Relaxed surfaces of Al3Li5Br2Se6 (I-43m)

Miller indices refer to the conventional cell with roughly a = 11.4 Å. A slab's termination, or an adsorbate's site, needn't be the most stable one. Unless it was free, the lattice is the bulk crystal's, which may come from another functional.

A (110) slab (12 Al, 8 Br, 20 Li and 24 Se atoms), relaxed in r2SCAN+rVV10 with the first 29 atoms held:
64
Lattice="9.8633 0 0 -3.2878 9.2992 0 0 0 28.2411" pbc="T T F"
Se 5.824 1.038 11.102
Al 8.219 1.162 11.144
Li 4.977 3.455 11.089
Se -0.963 5.837 11.102
Li 1.599 5.844 11.089
Al -1.644 8.137 11.144
Se 5.824 8.236 11.058
Br 2.502 3.538 11.232
Li 1.599 2.261 13.158
Se 8.901 2.275 13.158
Br 5.646 4.65 13.158
Li 8.069 4.65 13.158
Br 2.502 6.873 13.158
Li 4.977 7.038 13.158
Se -0.822 9.15 13.158
Li 1.694 9.158 13.158
Br 2.502 3.538 15.083
Se 5.824 1.038 15.214
Al 8.219 1.162 15.171
Li 4.977 3.455 15.226
Se -0.963 5.837 15.214
Li 1.599 5.844 15.226
Al -1.644 8.137 15.171
Se 5.824 8.236 15.257
Se 2.536 0.025 17.055
Se -0.822 2.399 17.055
Li 1.694 2.395 17.062
Al 4.932 0 17.184
Al -1.644 4.65 17.184
Br 5.869 8.299 6.712
Se 2.519 3.562 7.009
Se 5.487 1.117 7.076
Se -0.776 5.546 7.076
Li 8.03 1.076 7.317
Li -1.662 7.929 7.317
Al 4.694 3.184 7.785
Al 1.437 5.487 7.785
Li 5.123 7.245 8.831
Se 5.818 4.79 9.019
Se 2.577 7.081 9.019
Al 4.919 0.013 9.158
Se 9.011 2.386 9.207
Al -1.628 4.642 9.158
Se -0.754 9.291 9.207
Li 1.673 2.366 9.256
Se 5.833 4.686 17.218
Se 2.474 7.061 17.218
Li 4.992 7.059 17.417
Se 2.559 3.618 18.997
Se 5.628 1.21 19.098
Se -0.735 5.71 19.098
Al 4.963 3.552 19.21
Al 1.694 5.863 19.21
Li 8.199 1.257 19.352
Li -1.548 8.149 19.352
Br 5.82 8.23 19.371
Li 1.657 2.344 21.022
Li 4.698 6.644 20.994
Li 8.116 4.429 21.053
Li 1.47 9.128 21.053
Se 5.666 4.39 21.229
Se 2.25 6.805 21.229
Br 2.397 0.059 21.39
Br -0.743 2.28 21.39

A (321) slab (24 Al, 16 Br, 40 Li and 48 Se atoms), relaxed in r2SCAN+rVV10 with the first 49 atoms held:
128
Lattice="9.8633 0 0 -3.2878 24.6033 0 0 0 27.0174" pbc="T T F"
Se -0.822 21.995 11.449
Li 1.694 21.994 11.457
Li 1.689 3.467 11.554
Se 5.754 9.525 11.645
Li 8.269 9.532 11.642
Se 2.325 15.854 11.628
Li 4.887 15.865 11.638
Br 9.077 3.591 11.662
Se 2.536 19.752 12.226
Li 1.689 7.529 12.336
Br 5.789 13.639 12.257
Se 2.536 1.186 12.357
Al 4.932 1.318 12.357
Br -0.786 7.373 12.39
Li -1.599 13.608 12.419
Al 4.932 19.771 12.357
Se 2.536 23.79 13.004
Br 2.358 5.272 13.118
Li 4.782 5.272 13.118
Al 1.644 11.423 13.118
Al 4.932 23.725 13.118
Se -0.752 11.319 13.199
Li -1.594 17.681 13.21
Se 5.754 17.687 13.215
Li -1.689 21.54 13.816
Se 5.613 21.537 13.83
Se 5.613 3.029 13.895
Li 8.174 3.015 13.9
Al 4.932 9.226 13.879
Se 2.536 9.348 13.928
Al 1.644 15.377 13.879
Se -0.752 15.443 13.993
Se 2.466 13.209 14.493
Li 4.982 13.207 14.501
Li 1.689 19.283 14.598
Li 1.694 0.745 14.686
Se 9.042 0.738 14.689
Se 5.613 7.067 14.672
Li 8.174 7.078 14.681
Br -0.786 19.408 14.706
Br 9.077 4.852 15.301
Se 5.824 10.965 15.27
Al 8.219 10.984 15.401
Se 2.536 17.003 15.401
Al 4.932 17.134 15.401
Br -0.786 23.19 15.434
Li 1.689 23.346 15.38
Li 1.689 4.821 15.463
Se 5.824 15.003 16.047
Se 2.243 10.142 6.978
Se 5.75 4.2 7.09
Li 4.591 10.589 7.394
Li 2.937 7.836 7.462
Se 9.061 2.243 7.724
Al 7.926 4.299 7.785
Se 5.692 8.307 7.919
Se -0.644 6.135 8.433
Al 1.421 2.18 8.497
Al 7.921 8.069 8.482
Br 5.519 12.49 8.459
Se 2.218 18.03 8.479
Se -1.121 24.584 8.539
Li 4.596 18.363 8.738
Li 7.832 12.075 8.836
Li 1.415 24.575 8.825
Br 2.401 22.388 9.005
Se 2.456 4.142 9.097
Li 3.104 15.833 9.059
Br 5.587 16.157 9.135
Al 1.689 9.936 9.207
Al 4.862 3.955 9.295
Se -0.806 9.926 9.255
Li 4.716 22.427 9.628
Li -1.929 16.243 9.681
Br -0.963 14.029 9.838
Se 2.475 7.766 9.952
Se 5.681 1.867 10.123
Se 5.77 20.146 10.058
Li 8.184 1.842 10.202
Al 4.844 7.883 10.19
Al 1.739 18.07 10.728
Al -1.86 20.102 10.681
Se 5.645 5.689 10.765
Se 2.298 11.684 10.764
Li 4.857 11.83 10.825
Se -0.751 18.1 10.816
Li 8.192 5.704 10.943
Li 1.171 13.829 10.861
Al -1.692 24.18 10.866
Se 5.798 24.245 10.906
Br 2.399 21.114 16.029
Se 2.58 2.529 16.123
Se -0.827 8.886 16.176
Al 5.027 2.617 16.253
Li 1.653 8.995 16.311
Al -1.632 15.029 16.288
Li 4.874 20.994 16.375
Se -0.95 12.748 16.825
Se 2.598 6.745 16.944
Al 8.2 0.261 16.962
Se 5.791 0.531 17.023
Al 5.05 6.598 17.005
Li 1.608 12.901 17.007
Se 5.458 18.715 16.972
Li -1.929 18.611 17.276
Li -2.04 22.347 17.533
Se 5.739 4.41 17.598
Li 8.227 4.384 17.677
Br 2.658 10.72 17.693
Li 1.476 16.337 17.653
Li 5.177 10.53 17.861
Se -0.918 16.433 17.919
Se 5.477 22.846 17.865
Al 1.411 2.671 18.151
Li 1.469 20.994 18.246
Se 9.082 2.062 18.362
Li 4.941 14.466 18.377
Se 5.875 8.172 18.543
Al 8.279 8.455 18.48
Br -0.815 20.553 18.644
Al 1.454 5.786 18.742
Br 2.52 14.44 18.683
Li 8.052 12.062 19.139
Se -0.739 6.263 19.162
Br 5.696 12.397 19.389
Li 1.344 10.467 19.693
Se 2.35 3.948 19.831
Se -0.941 9.98 20.079

A (110) slab (12 Al, 8 Br, 20 Li and 24 Se atoms), relaxed in r2SCAN+rVV10 with the first 32 atoms held:
64
Lattice="9.8633 0 0 -3.2878 9.2992 0 0 0 28.369" pbc="T T F"
Li 1.599 2.261 11.186
Se 8.901 2.275 11.186
Br 5.646 4.65 11.186
Li 8.069 4.65 11.186
Br 2.502 6.873 11.186
Li 4.977 7.038 11.186
Se -0.822 9.15 11.186
Li 1.694 9.158 11.186
Br 2.502 3.538 13.112
Se 5.824 1.038 13.242
Al 8.219 1.162 13.199
Se -0.963 5.837 13.242
Al -1.644 8.137 13.199
Li 4.977 3.455 13.255
Li 1.599 5.844 13.255
Se 5.824 8.236 13.286
Se 2.536 0.025 15.083
Se -0.822 2.399 15.083
Li 1.694 2.395 15.09
Al 4.932 0 15.213
Al -1.644 4.65 15.213
Se 5.824 4.675 15.342
Se 2.466 7.049 15.342
Li 4.982 7.045 15.335
Se 2.536 3.587 17.14
Se 5.613 1.187 17.183
Li 8.174 1.194 17.171
Al 4.932 3.487 17.226
Se -0.752 5.687 17.183
Al 1.644 5.812 17.226
Li -1.599 8.105 17.171
Br 5.789 8.187 17.314
Se 5.818 4.658 6.813
Se 2.452 7.038 6.813
Li 4.888 6.912 7.137
Se 8.962 2.375 7.271
Se -0.748 9.242 7.271
Li 1.592 2.251 7.424
Al 7.871 4.428 7.663
Al 1.551 8.897 7.663
Li 4.959 3.612 8.949
Li 1.752 5.88 8.949
Se 5.808 8.213 9.074
Se 5.81 1.139 9.159
Al 8.231 1.139 9.175
Br 2.503 3.54 9.219
Se -0.862 5.858 9.159
Al -1.67 8.14 9.175
Se 5.736 4.551 19.218
Se 2.379 6.925 19.218
Br 9.048 2.233 19.256
Li 1.645 2.326 19.268
Br -0.911 9.274 19.256
Li 4.842 0.057 19.417
Li -1.56 4.584 19.417
Li 4.946 6.995 19.378
Al 4.695 3.13 20.782
Al 1.386 5.47 20.782
Li 7.988 0.979 21.132
Li -1.74 7.857 21.132
Se 5.553 1.206 21.545
Se 2.484 3.513 21.468
Se -0.714 5.638 21.545
Br 5.685 8.04 21.474

A (431) slab (30 Al, 20 Br, 50 Li and 60 Se atoms), relaxed in r2SCAN+rVV10 with the first 72 atoms held:
160
Lattice="9.8633 0 0 3.2878 33.5287 0 0 0 27.4769" pbc="T T F"
Se 9.112 27.397 11.366
Li 1.689 2.212 11.451
Se 2.325 10.591 11.509
Li 4.887 10.577 11.513
Al 8.219 19.021 11.497
Al 11.507 27.403 11.497
Br 9.077 2.327 11.57
Se 5.824 18.911 11.569
Se 5.824 33.398 12.044
Al 4.932 0 12.056
Se 5.754 8.237 12.091
Li 8.269 8.245 12.09
Al 1.644 16.764 12.056
Se 9.112 16.882 12.116
Li 4.982 25.245 12.157
Se 12.329 25.25 12.163
Se 9.112 31.348 12.506
Br 9.077 6.027 12.638
Li 1.689 6.187 12.599
Se 2.325 14.542 12.65
Al 8.219 22.89 12.614
Al 11.507 31.272 12.614
Li 4.887 14.552 12.66
Se 5.824 22.945 12.733
Se 9.042 20.674 13.029
Li 11.557 20.672 13.037
Br 5.789 12.279 13.075
Li 4.887 29.033 13.111
Se 12.188 29.029 13.125
Br 2.358 3.869 13.172
Li 4.782 3.869 13.172
Li 8.265 12.233 13.234
Se 2.536 18.37 13.599
Li 8.174 1.55 13.746
Se 5.613 1.564 13.743
Al 1.644 9.994 13.731
Al 4.932 18.376 13.731
Li 8.265 26.714 13.685
Se 9.112 9.884 13.802
Br 5.789 26.829 13.804
Al 4.932 7.737 14.289
Se 2.536 7.855 14.349
Se 9.112 24.371 14.277
Al 11.507 24.502 14.289
Li 4.982 32.747 14.323
Se 12.329 32.739 14.325
Se 5.754 16.223 14.397
Li 8.269 16.218 14.391
Se 2.536 22.321 14.74
Al 1.644 13.863 14.848
Al 4.932 22.245 14.848
Li 8.265 30.689 14.832
Se 5.613 5.515 14.883
Li 8.174 5.525 14.894
Br 5.789 30.529 14.872
Se 9.112 13.918 14.967
Br 9.077 3.252 15.309
Se 2.466 11.647 15.263
Li 4.982 11.645 15.27
Li 8.174 20.006 15.345
Se 5.613 20.002 15.358
Br 8.934 28.37 15.406
Li 11.357 28.37 15.406
Li 1.689 3.206 15.467
Se 5.824 9.343 15.833
Li 11.552 17.687 15.918
Se 2.536 0.857 16.036
Al 4.932 0.967 15.964
Al 8.219 9.349 15.964
Br 9.077 17.802 16.037
Li 4.887 26.052 15.98
Se 12.188 26.066 15.976
Se 5.782 3.338 7.081
Se 9.088 1.354 7.539
Se 2.264 9.395 7.571
Al 7.955 3.403 7.79
Li 2.892 7.042 7.797
Li 4.636 9.709 7.96
Se 5.491 32.553 8.137
Al 1.449 1.22 8.292
Se 5.722 7.369 8.275
Br 9.153 30.344 8.307
Li 8.045 32.512 8.383
Se 9.239 5.178 8.603
Al 7.953 7.115 8.831
Li 11.502 30.165 8.93
Se 2.48 3.116 9.076
Br 5.519 11.49 9.224
Al 4.885 2.907 9.252
Se 12.397 27.806 9.261
Li 7.833 11.062 9.527
Se 5.807 25.833 9.677
Se 9.083 8.895 9.775
Al 1.733 8.982 9.779
Se 2.139 16.99 9.791
Se 5.697 0.744 9.889
Al 4.751 27.902 9.929
Li 8.209 0.689 9.958
Li 3.117 14.807 10.083
Li 4.501 17.392 10.093
Br 5.58 15.135 10.199
Se 2.482 6.713 10.264
Se 8.795 23.433 10.297
Al 4.908 31.926 10.412
Se 12.395 31.938 10.444
Al 4.853 6.745 10.489
Al 8.007 25.582 10.467
Br 2.423 21.252 10.607
Li 8.44 29.766 10.628
Br 8.851 12.918 10.708
Li 11.35 23.46 10.743
Li 7.94 15.176 10.756
Se 5.878 29.735 10.784
Se 5.647 4.503 10.873
Li 8.194 4.504 11.045
Li 4.725 21.221 11.343
Li 10.987 12.683 11.669
Se 2.546 15.34 16.446
Se 9.03 7.186 16.548
Li 7.969 23.51 16.468
Se 5.581 23.653 16.538
Al 11.44 32.084 16.539
Al 4.973 15.526 16.633
Se 9.034 32.358 16.585
Li 1.646 7.305 16.694
Se 5.84 13.285 16.866
Li 4.469 29.521 16.898
Li 11.502 21.5 16.986
Se 2.578 4.995 17.121
Br 9.08 21.5 17.083
Al 5.033 4.839 17.16
Al 8.233 13.279 17.198
Se 11.969 29.965 17.199
Se 5.701 2.595 17.497
Se 8.919 10.968 17.549
Li 8.186 2.581 17.621
Li 4.704 19.04 17.585
Li 1.621 11.159 17.719
Br 2.329 19.31 17.699
Li 8.092 28.39 17.663
Br 5.823 27.705 17.801
Se 9.026 0.201 18.132
Al 1.355 0.841 18.056
Li 7.951 16.642 18.098
Br 2.639 8.902 18.228
Li 5.156 8.68 18.366
Se 5.517 16.898 18.363
Li 1.487 14.582 18.665
Al 1.429 3.897 18.834
Se 5.853 6.265 18.836
Al 8.255 6.559 18.796
Se 8.934 14.554 18.942
Li 4.95 12.558 19.153
Se 9.092 4.312 19.274
Br 2.534 12.57 19.5
Se 2.308 1.984 19.814
Li 8.024 10.085 19.781
Br 5.673 10.415 20.04
Li 1.305 8.493 20.185
Se 8.895 7.926 20.535

A (321) slab (24 Al, 16 Br, 40 Li and 48 Se atoms), relaxed in r2SCAN+rVV10 with the first 48 atoms held:
128
Lattice="9.8633 0 0 -3.2878 24.6033 0 0 0 25.6514" pbc="T T F"
Al 1.644 2.197 10.949
Al 8.219 8.348 10.949
Se 2.325 14.508 10.9
Li 4.887 14.51 10.886
Se 9.112 2.319 10.998
Se -0.963 20.602 10.965
Li 1.599 20.589 10.97
Se 5.824 8.414 11.063
Se -0.822 6.179 11.563
Li 1.694 6.178 11.571
Se 2.325 0.037 11.742
Li -1.599 12.253 11.668
Li 4.887 0.048 11.752
Br 5.789 12.378 11.776
Se 2.466 18.311 11.759
Li 4.982 18.319 11.756
Se 2.536 3.936 12.341
Br 2.502 22.426 12.371
Al 4.932 3.954 12.471
Se -0.752 9.973 12.471
Al 1.644 10.105 12.471
Br 5.789 16.16 12.504
Li -1.599 16.316 12.45
Li 4.977 22.395 12.534
Se 2.536 7.974 13.118
Al 4.932 7.908 13.232
Br -0.929 14.059 13.232
Li 1.494 14.059 13.232
Al -1.644 20.21 13.232
Se 5.754 1.87 13.33
Li 8.269 1.864 13.324
Se 5.824 20.106 13.313
Se 5.613 5.721 13.944
Li 8.174 5.724 13.93
Se 2.325 11.816 14.009
Li 4.887 11.802 14.014
Al 1.644 18.013 13.993
Se -0.752 18.135 14.042
Al -1.644 24.164 13.993
Se 5.824 24.23 14.107
Se -0.822 21.995 14.607
Li 1.694 21.994 14.615
Li 1.689 3.467 14.712
Br 9.077 3.591 14.82
Se 5.754 9.525 14.803
Li 8.269 9.532 14.8
Se 2.325 15.854 14.786
Li 4.887 15.865 14.796
Se 9.054 0.636 6.962
Br 5.326 7.464 7.069
Se 2.451 13.025 7.224
Se -1.049 19.044 7.164
Li 7.565 6.826 7.347
Li 1.31 19.495 7.539
Li -0.409 16.745 7.596
Li 6.299 22.852 7.628
Al 1.31 0.609 7.705
Se -0.994 23.142 7.732
Se 8.647 4.725 7.831
Se 5.765 11.115 7.799
Al 4.649 13.181 7.855
Li 1.167 4.641 8.139
Se 2.427 17.133 8.057
Li 1.361 23.156 8.34
Se 5.919 15.029 8.514
Se -1.032 8.885 8.641
Al 7.981 11.051 8.558
Al 4.691 17.042 8.605
Se 2.428 2.494 8.675
Br 2.581 21.099 8.709
Li 4.965 2.565 8.798
Li 1.535 8.794 8.818
Br 2.388 6.573 9.209
Li 8.296 0.525 9.346
Li 4.925 6.581 9.286
Se -0.833 12.98 9.255
Br 5.792 0.401 9.434
Al 1.57 12.762 9.416
Al -1.639 18.864 9.388
Se 5.75 18.892 9.431
Al 8.228 4.407 10.067
Se -0.829 16.642 10.102
Br 5.649 22.772 10.12
Li -1.758 22.864 10.136
Li 4.925 10.569 10.233
Se 5.804 4.359 10.281
Se 2.411 10.683 10.267
Al 1.532 16.695 10.258
Se 2.529 1.143 15.492
Al 4.959 1.304 15.542
Li 1.585 7.227 15.585
Br -0.913 7.385 15.649
Li -1.483 13.893 15.607
Se 2.584 19.598 15.573
Al 5.141 19.946 15.57
Br 5.803 13.359 15.776
Se -0.88 11.509 16.065
Se 2.615 23.744 16.105
Al 1.591 11.227 16.239
Al 5.022 23.862 16.344
Se 5.624 17.697 16.409
Li -1.562 17.773 16.419
Br 2.119 5.023 16.523
Al 6.774 11.088 16.539
Li 4.61 4.944 16.576
Al 3.309 17.576 16.65
Se 2.252 9.17 17.109
Al 1.326 15.157 17.105
Se 5.624 21.6 17.123
Li 0.095 3.301 17.187
Al 4.618 8.874 17.176
Li -1.559 21.7 17.226
Se -0.936 15.515 17.319
Se 5.14 2.607 17.454
Li 7.731 6.453 17.684
Se 2.141 13.016 17.68
Li 1.613 0.414 17.766
Se 9.074 0.795 17.917
Se 5.333 6.892 17.942
Br -0.782 19.438 17.98
Li 4.531 12.828 18.064
Li 4.885 0.115 18.244
Li 7.426 2.606 18.27
Se 5.69 10.66 18.483
Se 2.522 16.622 18.586
Li 0.059 17.369 18.78
Br -0.358 23.301 18.782
Br 8.723 4.592 18.862

A (431) slab (30 Al, 20 Br, 50 Li and 60 Se atoms), relaxed in r2SCAN+rVV10 with the first 57 atoms held:
160
Lattice="9.8633 0 0 3.2878 33.5287 0 0 0 25.1424" pbc="T T F"
Se 2.536 16.497 10.546
Se 5.754 14.227 10.841
Li 8.269 14.224 10.849
Br 2.502 5.831 10.887
Se 8.901 22.581 10.937
Li 11.462 22.585 10.923
Li 4.977 5.785 11.046
Li 4.782 30.95 10.985
Br 12.222 30.95 10.985
Se 9.112 11.922 11.412
Al 8.219 3.546 11.543
Al 1.644 11.928 11.543
Li 4.977 20.266 11.497
Se 5.824 3.436 11.615
Br 2.502 20.381 11.616
Se 5.613 28.645 11.555
Li 8.174 28.631 11.559
Al 1.644 1.29 12.102
Se 5.824 17.923 12.09
Al 8.219 18.054 12.102
Se 9.042 26.291 12.137
Li 11.557 26.299 12.136
Se 9.112 1.407 12.162
Se 2.466 9.775 12.209
Li 4.982 9.77 12.203
Se 9.112 15.873 12.552
Li 4.977 24.241 12.645
Al 8.219 7.415 12.66
Al 1.644 15.797 12.66
Br 2.502 24.081 12.684
Se 5.613 32.596 12.696
Li 8.174 32.606 12.706
Se 5.824 7.47 12.779
Li 1.694 5.197 13.083
Se 9.042 5.2 13.075
Br 9.077 30.333 13.121
Se 2.325 13.554 13.171
Li 4.887 13.558 13.157
Br 5.646 21.923 13.218
Li 8.069 21.923 13.218
Li 11.552 30.287 13.28
Se 2.536 2.895 13.645
Li 8.265 11.239 13.731
Al 4.932 2.902 13.777
Br 5.789 11.354 13.85
Se 8.901 19.618 13.789
Li 11.462 19.604 13.792
Se 12.399 27.937 13.848
Al 4.932 28.048 13.777
Se 9.112 8.896 14.323
Al 1.644 9.027 14.335
Al 8.219 25.791 14.335
Se 5.754 0.748 14.443
Li 8.269 0.743 14.437
Se 2.466 17.264 14.371
Li 4.982 17.272 14.369
Se 5.824 25.909 14.395
Br 2.281 3.775 6.835
Se 5.395 13.524 7.079
Se 9.012 21.501 7.124
Li 4.587 4.391 7.227
Li 7.726 12.79 7.319
Se 5.854 2.188 7.36
Se 8.857 10.606 7.549
Se 2.498 19.424 7.542
Al 11.2 21.41 7.734
Se 5.573 27.885 7.705
Al 4.023 29.88 7.779
Li 1.401 10.644 7.888
Se 9.032 0.25 7.961
Br 2.431 8.439 8.023
Li 8.012 27.751 7.956
Se 5.369 16.962 8.118
Al 7.939 2.363 8.155
Se 9.009 25.432 8.276
Br 9.18 14.86 8.439
Al 4.706 19.139 8.377
Br 5.588 6.306 8.543
Li 4.78 8.762 8.48
Li 7.887 16.871 8.466
Se 2.558 23.293 8.536
Li 5.095 23.36 8.491
Se 5.66 31.679 8.506
Al 1.356 0.256 8.691
Li 7.995 6.552 8.796
Al 11.234 25.3 8.831
Li 8.145 31.803 8.772
Li 1.741 14.656 8.911
Li 1.661 4.326 9.093
Al 4.939 12.649 9.129
Se 5.787 21.084 9.136
Li 11.505 29.477 9.131
Br 9.047 29.508 9.216
Se 8.931 4.128 9.31
Al 8.205 20.938 9.298
Se 2.53 12.383 9.367
Li 5.039 1.937 9.723
Al 8.231 10.376 9.746
Al 4.971 27.101 9.829
Se 12.358 27.053 9.821
Se 2.464 1.851 9.938
Se 5.816 10.524 9.934
Se 8.963 18.783 9.899
Li 11.478 18.702 9.992
Se 5.781 24.893 10.291
Li 1.61 8.196 10.382
Li 11.544 33.284 10.436
Se 8.884 8.105 10.465
Al 4.925 16.355 10.469
Al 8.174 24.813 10.476
Br 9.082 33.191 10.493
Se 2.536 6.778 14.685
Al 4.934 6.77 14.882
Se 9.055 23.603 14.863
Al 4.932 31.888 14.913
Se 12.375 31.991 14.897
Br 5.911 15.094 15.006
Li 8.448 15.355 15.125
Se 5.702 4.46 15.336
Li 11.646 23.775 15.317
Br 9.07 12.976 15.384
Br 2.52 21.373 15.419
Se 5.677 29.636 15.396
Li 8.216 29.607 15.39
Li 8.3 4.455 15.51
Li 1.721 12.752 15.668
Li 4.985 21.334 15.732
Se 9.067 27.333 15.91
Se 5.742 18.949 15.963
Al 11.443 27.331 16.029
Al 8.339 18.882 16.137
Al 7.94 33.135 16.102
Br 9.17 2.188 16.152
Li 1.743 2.641 16.208
Li 4.661 10.229 16.243
Se 2.167 10.347 16.152
Li 8.004 7.839 16.365
Li 4.918 24.736 16.377
Al 2.111 16.55 16.591
Al 11.262 30.912 16.618
Se 5.714 33.326 16.642
Al 7.986 22.477 16.679
Se 5.568 7.825 16.841
Se 9.503 16.996 16.932
Li 1.646 6.224 16.984
Li 4.772 14.003 16.998
Se 2.717 25.557 16.957
Li 4.239 27.876 17.054
Se 9.04 31.38 17.189
Br 9.123 5.924 17.317
Li 8.056 12.111 17.348
Li 11.798 19.843 17.282
Se 2.406 14.494 17.478
Se 9.176 20.662 17.502
Se 5.934 22.885 17.475
Li 4.887 5.461 17.573
Se 4.037 18.146 17.589
Se 11.96 29.044 17.721
Br 2.778 4.182 17.895
Br 5.776 11.923 17.89
